Relaxed structures from a DFT study of the bcc W(110) / 7 atomic planes of N-terminated rock-salt TiN(111) / hcp Ru(0001) junction

They can include metastable forms and reference structures, such as a clean host or a free molecule. Learned potentials proposed many of the starting structures, and made any amorphous part.

The stack (N36Ru60Ti27W48), relaxed in r2SCAN under constraints:
171
Lattice="5.3319 0 0 -2.5465 13.7824 0 0 0 41" pbc="T T F"
W 3.872 0.689 6.5
W 0.951 2.067 6.5
W 3.362 3.446 6.5
W 0.442 4.824 6.5
W 2.853 6.202 6.5
W -0.068 7.58 6.5
W 2.344 8.959 6.5
W -0.577 10.337 6.5
W 1.834 11.715 6.5
W -1.086 13.093 6.5
W 0 0 8.709
W 2.411 1.378 8.709
W -0.509 2.756 8.709
W 1.902 4.135 8.709
W -1.019 5.513 8.709
W 1.393 6.891 8.709
W -1.528 8.269 8.709
W 0.883 9.648 8.709
W -2.037 11.026 8.709
W 0.374 12.404 8.709
W 3.849 0.697 10.906
W 0.938 2.077 10.909
W 3.363 3.447 10.913
W 0.456 4.824 10.915
W 2.868 6.189 10.912
W -0.066 7.584 10.946
W 2.36 8.943 10.929
W -0.582 10.344 10.92
W 1.829 11.705 10.93
W -1.103 13.092 10.919
W 5.24 0.018 13.093
W 2.339 1.373 13.11
W 4.793 2.739 13.135
W 1.924 4.112 13.142
W -0.95 5.494 13.128
W 1.503 6.872 13.127
W -1.48 8.261 13.145
W 0.915 9.645 13.116
W 0.289 12.413 13.122
W 3.281 11.017 13.161
W 3.443 0.346 15.34
W 0.75 1.811 15.344
W 3.327 3.328 15.348
W 0.533 4.821 15.319
W 3.179 6.331 15.365
W 0.708 7.886 15.424
W 0.792 10.938 15.426
W -1.758 12.621 15.369
N -0.265 6.435 16.53
N 2.522 11.13 16.547
N 5.138 0.362 16.625
N 2.477 1.841 16.614
N -0.236 3.33 16.597
N 2.368 4.855 16.587
N 2.43 7.932 16.568
N -0.15 9.516 16.569
N -0.058 12.64 16.58
Ti -1.139 8.055 17.647
Ti 1.675 9.491 17.654
Ti -1.075 11.001 17.663
Ti 1.53 0.31 17.841
Ti 1.531 3.374 17.824
Ti 4.2 4.926 17.794
Ti 1.569 6.414 17.825
Ti 1.635 12.593 17.766
Ti 4.201 1.851 17.873
N 3.345 6.457 18.945
N 0.693 7.974 18.93
N 3.404 9.518 18.929
N 0.756 11.048 18.933
N 3.31 0.329 19
N 0.662 1.856 18.995
N 3.322 3.389 18.986
N 0.644 4.895 18.986
N -1.901 12.561 18.954
Ti -0.138 9.505 20.148
Ti 5.087 0.327 20.204
Ti 2.423 1.854 20.218
Ti -0.228 3.386 20.214
Ti 2.438 4.904 20.197
Ti -0.242 6.453 20.162
Ti 2.481 7.973 20.162
Ti 2.539 11.049 20.161
Ti -0.129 12.577 20.191
N 1.618 9.514 21.344
N 1.541 0.313 21.397
N 4.199 1.861 21.405
N 1.543 3.38 21.405
N 4.232 4.926 21.383
N 1.566 6.466 21.358
N -1.071 7.982 21.351
N -1.036 11.041 21.354
N 1.641 12.554 21.377
Ti 3.313 0.308 22.649
Ti 0.658 1.849 22.647
Ti 3.337 3.393 22.65
Ti 0.682 4.918 22.636
Ti 3.375 6.462 22.63
Ti 0.717 7.977 22.621
Ti 3.386 9.499 22.593
Ti 0.73 11.028 22.607
Ti -1.91 12.557 22.625
N 5.089 0.315 23.478
N 2.455 4.941 23.474
N -0.173 9.511 23.466
N -0.223 3.392 23.749
N 2.486 7.985 23.725
N -0.145 12.561 23.74
N 2.434 1.853 23.846
N -0.198 6.461 23.821
N 2.516 11.036 23.825
Ru 2.418 0.312 25.333
Ru 1.095 2.629 25.332
Ru 3.782 2.63 25.335
Ru -0.209 4.91 25.332
Ru 1.154 7.225 25.332
Ru 3.797 7.221 25.331
Ru 2.5 9.501 25.321
Ru -1.475 11.817 25.331
Ru 1.173 11.814 25.318
Ru 5.083 0.324 25.437
Ru 2.455 4.921 25.435
Ru -0.17 9.512 25.428
Ru -0.221 1.877 27.474
Ru 2.435 1.858 27.475
Ru 3.798 4.14 27.472
Ru 1.098 4.153 27.471
Ru -0.19 6.455 27.471
Ru 2.483 6.471 27.471
Ru -1.528 8.748 27.467
Ru 1.173 8.735 27.465
Ru 2.514 11.046 27.472
Ru -0.142 11.064 27.467
Ru -1.455 13.326 27.472
Ru 1.178 13.338 27.469
Ru 2.417 0.326 29.63
Ru 1.109 2.624 29.63
Ru 3.774 2.622 29.63
Ru -0.209 4.921 29.63
Ru 1.148 7.217 29.629
Ru 3.814 7.219 29.628
Ru 2.497 9.515 29.629
Ru -1.478 11.809 29.629
Ru 1.188 11.811 29.628
Ru 5.086 0.326 29.654
Ru 2.46 4.922 29.653
Ru -0.166 9.515 29.652
Ru -0.232 1.858 31.779
Ru 2.434 1.858 31.779
Ru 1.121 4.155 31.779
Ru 3.787 4.155 31.779
Ru -0.192 6.452 31.779
Ru 2.474 6.452 31.779
Ru -1.505 8.749 31.779
Ru 1.161 8.749 31.779
Ru -0.153 11.046 31.779
Ru 2.513 11.046 31.779
Ru -1.466 13.343 31.779
Ru 1.2 13.343 31.779
Ru 2.417 0.325 33.93
Ru 5.083 0.325 33.93
Ru 1.104 2.622 33.93
Ru 3.77 2.622 33.93
Ru -0.209 4.919 33.93
Ru 2.457 4.919 33.93
Ru 1.144 7.216 33.93
Ru 3.81 7.216 33.93
Ru -0.169 9.513 33.93
Ru 2.497 9.513 33.93
Ru -1.482 11.81 33.93
Ru 1.183 11.81 33.93

One of the parted halves (W50), relaxed in r2SCAN with the first 20 atoms held:
50
Lattice="5.3319 0 0 -2.5465 13.7824 0 0 0 41" pbc="T T F"
W 3.872 0.689 6.5
W 0.951 2.067 6.5
W 3.362 3.446 6.5
W 0.442 4.824 6.5
W 2.853 6.202 6.5
W -0.068 7.58 6.5
W 2.344 8.959 6.5
W -0.577 10.337 6.5
W 1.834 11.715 6.5
W -1.086 13.093 6.5
W 0 0 8.709
W 2.411 1.378 8.709
W -0.509 2.756 8.709
W 1.902 4.135 8.709
W -1.019 5.513 8.709
W 1.393 6.891 8.709
W -1.528 8.269 8.709
W 0.883 9.648 8.709
W -2.037 11.026 8.709
W 0.374 12.404 8.709
W 3.871 0.689 10.921
W 0.951 2.068 10.921
W 3.362 3.446 10.921
W 0.441 4.824 10.921
W 2.853 6.202 10.921
W -0.068 7.58 10.921
W 2.344 8.959 10.921
W -0.577 10.337 10.921
W 1.834 11.715 10.921
W -1.086 13.093 10.921
W 0 0 13.141
W 2.411 1.378 13.141
W -0.509 2.757 13.141
W 1.902 4.135 13.141
W -1.018 5.513 13.141
W 1.393 6.891 13.14
W -1.528 8.27 13.14
W 0.883 9.648 13.14
W -2.037 11.026 13.14
W 0.374 12.404 13.14
W 3.871 0.689 15.255
W 0.951 2.068 15.255
W 3.363 3.446 15.255
W 0.442 4.825 15.255
W 2.854 6.202 15.254
W -0.067 7.581 15.255
W 2.343 8.958 15.255
W -0.577 10.337 15.254
W 1.834 11.715 15.255
W -1.087 13.093 15.255

One of the parted halves (N36Ru60Ti27), relaxed in r2SCAN with the first 24 atoms held:
123
Lattice="5.3319 0 0 -2.5465 13.7824 0 0 0 41" pbc="T T F"
Ru 1.515 1.918 31.833
Ru 4.181 1.918 31.833
Ru 0.202 4.215 31.833
Ru 2.867 4.215 31.833
Ru -1.112 6.512 31.833
Ru 1.554 6.512 31.833
Ru 0.241 8.809 31.833
Ru 2.907 8.809 31.833
Ru -1.072 11.106 31.833
Ru 1.594 11.106 31.833
Ru -2.385 13.403 31.833
Ru 0.281 13.403 31.833
Ru 1.498 0.385 33.984
Ru 4.164 0.385 33.984
Ru 0.185 2.682 33.984
Ru 2.851 2.682 33.984
Ru 1.538 4.979 33.984
Ru 4.204 4.979 33.984
Ru 0.224 7.276 33.984
Ru 2.89 7.276 33.984
Ru -1.089 9.573 33.984
Ru 1.577 9.573 33.984
Ru 0.264 11.87 33.984
Ru 2.93 11.87 33.984
N 1.502 0.367 16.856
N 4.181 1.899 16.852
N 1.529 3.43 16.854
N 4.208 4.961 16.855
N 1.555 6.493 16.852
N -1.098 8.024 16.854
N 1.582 9.556 16.856
N -1.071 11.087 16.852
N 1.608 12.618 16.855
Ti 5.061 0.359 17.556
Ti 2.41 1.891 17.556
Ti -0.244 3.422 17.556
Ti 2.435 4.953 17.556
Ti -0.216 6.484 17.556
Ti 2.462 8.014 17.556
Ti -0.191 9.547 17.556
Ti 2.489 11.078 17.556
Ti -0.165 12.609 17.557
N 3.276 0.385 19.102
N 0.614 1.916 19.102
N 3.297 3.441 19.101
N 0.649 4.979 19.101
N 3.319 6.51 19.102
N 0.67 8.035 19.101
N 3.355 9.573 19.102
N 0.694 11.105 19.103
N -1.955 12.628 19.102
Ti 1.497 0.381 20.202
Ti 4.176 1.91 20.189
Ti 1.522 3.443 20.201
Ti 4.201 4.975 20.201
Ti 1.549 6.505 20.19
Ti -1.104 8.036 20.201
Ti 1.576 9.567 20.203
Ti -1.076 11.099 20.187
Ti 1.603 12.63 20.201
N 5.043 0.384 21.416
N 2.398 1.921 21.416
N -0.255 3.443 21.414
N 2.417 4.978 21.416
N -0.229 6.515 21.416
N 2.45 8.038 21.414
N -0.21 9.573 21.416
N 2.478 11.109 21.416
N -0.176 12.631 21.414
Ti 3.27 0.394 22.684
Ti 0.612 1.927 22.686
Ti 3.289 3.452 22.683
Ti 0.644 4.988 22.685
Ti 3.318 6.521 22.684
Ti 0.663 8.046 22.684
Ti 3.35 9.581 22.684
Ti 0.69 11.115 22.687
Ti -1.964 12.64 22.685
N 1.496 0.382 23.529
N 4.201 4.977 23.53
N 1.575 9.571 23.529
N 1.519 3.447 23.786
N -1.108 8.041 23.786
N 1.598 12.636 23.786
N 4.175 1.918 23.877
N 1.549 6.512 23.877
N -1.077 11.106 23.877
Ru 4.162 0.368 25.382
Ru 0.199 2.687 25.386
Ru 2.839 2.687 25.384
Ru 1.536 4.962 25.382
Ru 0.213 7.281 25.384
Ru 2.905 7.281 25.385
Ru -1.09 9.556 25.382
Ru 0.278 11.875 25.386
Ru 2.919 11.875 25.384
Ru 1.496 0.382 25.487
Ru 4.202 4.977 25.487
Ru 1.576 9.571 25.487
Ru 1.506 1.935 27.524
Ru 4.181 1.918 27.526
Ru 0.223 4.214 27.525
Ru 2.853 4.196 27.524
Ru -1.12 6.529 27.524
Ru 1.555 6.512 27.526
Ru 0.227 8.79 27.523
Ru 2.929 8.808 27.524
Ru -1.071 11.106 27.526
Ru 1.585 11.124 27.524
Ru -2.399 13.384 27.524
Ru 0.303 13.402 27.525
Ru 1.501 0.386 29.705
Ru 4.168 0.388 29.683
Ru 0.186 2.685 29.683
Ru 2.853 2.679 29.683
Ru 1.542 4.982 29.683
Ru 4.207 4.98 29.705
Ru 0.227 7.274 29.683
Ru 2.892 7.279 29.683
Ru -1.085 9.576 29.682
Ru 1.581 9.574 29.705
Ru 0.266 11.873 29.683
Ru 2.932 11.868 29.683

One of the parted halves (N36Ti27W49), relaxed in r2SCAN with the first 20 atoms held:
112
Lattice="5.3319 0 0 -2.5465 13.7824 0 0 0 41" pbc="T T F"
W 3.872 0.689 6.5
W 0.951 2.067 6.5
W 3.362 3.446 6.5
W 0.442 4.824 6.5
W 2.853 6.202 6.5
W -0.068 7.58 6.5
W 2.344 8.959 6.5
W -0.577 10.337 6.5
W 1.834 11.715 6.5
W -1.086 13.093 6.5
W 0 0 8.709
W 2.411 1.378 8.709
W -0.509 2.756 8.709
W 1.902 4.135 8.709
W -1.019 5.513 8.709
W 1.393 6.891 8.709
W -1.528 8.269 8.709
W 0.883 9.648 8.709
W -2.037 11.026 8.709
W 0.374 12.404 8.709
W 3.844 0.707 10.917
W 0.928 2.076 10.922
W 3.352 3.446 10.927
W 0.447 4.815 10.923
W 2.874 6.189 10.915
W -0.041 7.568 10.914
W 2.365 8.955 10.92
W -0.567 10.338 10.918
W 1.833 11.727 10.923
W -1.11 13.113 10.917
W 5.242 0.013 13.133
W -0.961 5.533 13.146
W 1.481 6.889 13.114
W -1.428 8.258 13.103
W 0.964 9.643 13.115
W -2.035 11.035 13.139
W 0.289 12.423 13.095
W 2.333 1.391 13.151
W 4.774 2.773 13.157
W 1.908 4.155 13.158
W 0.778 2.042 15.343
W 3.591 0.491 15.355
W 3.348 3.537 15.361
W 0.58 5.017 15.369
W 3.154 6.52 15.366
W 0.483 8.023 15.376
W 3.19 9.535 15.406
W 0.588 11.128 15.406
W -1.868 12.782 15.492
N 1.637 12.569 16.54
N 1.647 0.451 16.554
N 4.258 2.003 16.602
N 1.56 3.511 16.625
N 4.161 5.029 16.631
N 1.448 6.511 16.64
N -1.208 7.981 16.64
N 1.482 9.497 16.614
N -1.123 11.012 16.586
Ti 5.069 0.39 17.803
Ti 2.395 1.906 17.84
Ti -0.208 9.536 17.844
Ti 2.492 11.089 17.793
Ti -0.162 12.62 17.787
Ti -0.242 3.472 17.864
Ti 2.429 5.006 17.891
Ti -0.245 6.513 17.902
Ti 2.423 8.027 17.878
N 3.284 0.379 18.994
N 0.637 1.928 19.016
N 3.303 3.454 19.031
N 3.326 9.578 19.026
N 0.694 11.099 18.999
N -1.94 12.627 18.983
N 0.635 4.979 19.056
N 3.305 6.509 19.065
N 0.644 8.045 19.055
Ti 1.52 0.429 20.249
Ti 1.581 12.663 20.248
Ti 4.219 1.948 20.254
Ti 1.534 3.483 20.282
Ti 4.188 5.007 20.296
Ti 1.518 6.518 20.278
Ti -1.144 8.026 20.278
Ti 1.532 9.557 20.286
Ti -1.121 11.105 20.278
N 5.05 0.374 21.324
N 2.4 1.902 21.343
N 2.475 11.115 21.343
N -0.176 12.631 21.327
N -0.253 3.439 21.373
N 2.423 4.974 21.4
N -0.244 6.515 21.411
N 2.433 8.062 21.396
N -0.213 9.596 21.368
Ti 3.251 0.412 22.893
Ti 0.603 1.946 22.907
Ti 3.285 3.48 22.923
Ti 0.634 5.011 22.934
Ti 3.314 6.536 22.936
Ti 0.655 8.063 22.929
Ti 3.326 9.594 22.918
Ti 0.67 11.127 22.902
Ti -1.98 12.659 22.889
N 1.482 0.395 23.589
N 4.164 1.923 23.603
N 1.513 3.456 23.622
N 4.192 4.991 23.64
N 1.538 6.53 23.641
N -1.119 8.067 23.633
N 1.555 9.601 23.62
N -1.099 11.129 23.604
N 1.584 12.654 23.591

One of the parted halves (Ru60), relaxed in r2SCAN with the first 24 atoms held:
60
Lattice="5.3319 0 0 -2.5465 13.7824 0 0 0 41" pbc="T T F"
Ru 1.515 1.918 31.833
Ru 4.181 1.918 31.833
Ru 0.202 4.215 31.833
Ru 2.867 4.215 31.833
Ru -1.112 6.512 31.833
Ru 1.554 6.512 31.833
Ru 0.241 8.809 31.833
Ru 2.907 8.809 31.833
Ru -1.072 11.106 31.833
Ru 1.594 11.106 31.833
Ru -2.385 13.403 31.833
Ru 0.281 13.403 31.833
Ru 1.498 0.385 33.984
Ru 4.164 0.385 33.984
Ru 0.185 2.682 33.984
Ru 2.851 2.682 33.984
Ru 1.538 4.979 33.984
Ru 4.204 4.979 33.984
Ru 0.224 7.276 33.984
Ru 2.89 7.276 33.984
Ru -1.089 9.573 33.984
Ru 1.577 9.573 33.984
Ru 0.264 11.87 33.984
Ru 2.93 11.87 33.984
Ru 1.498 0.385 25.442
Ru 4.163 0.384 25.441
Ru 0.184 2.681 25.443
Ru 2.85 2.68 25.443
Ru 1.537 4.978 25.442
Ru 4.203 4.978 25.442
Ru 0.223 7.275 25.442
Ru 2.89 7.274 25.442
Ru -1.089 9.573 25.442
Ru 1.577 9.571 25.442
Ru 0.264 11.869 25.443
Ru 2.929 11.869 25.442
Ru 1.515 1.918 27.519
Ru 4.181 1.918 27.519
Ru 0.202 4.215 27.52
Ru 2.868 4.215 27.52
Ru -1.111 6.512 27.519
Ru 1.555 6.512 27.519
Ru 0.242 8.809 27.52
Ru 2.908 8.809 27.519
Ru -1.071 11.106 27.52
Ru 1.595 11.106 27.518
Ru -2.384 13.404 27.519
Ru 0.282 13.404 27.519
Ru 1.503 0.387 29.685
Ru 4.169 0.387 29.684
Ru 0.19 2.684 29.685
Ru 2.855 2.684 29.685
Ru 1.542 4.982 29.685
Ru 4.208 4.981 29.684
Ru 0.23 7.279 29.685
Ru 2.895 7.279 29.684
Ru -1.083 9.576 29.684
Ru 1.582 9.576 29.684
Ru 0.269 11.873 29.685
Ru 2.935 11.873 29.684
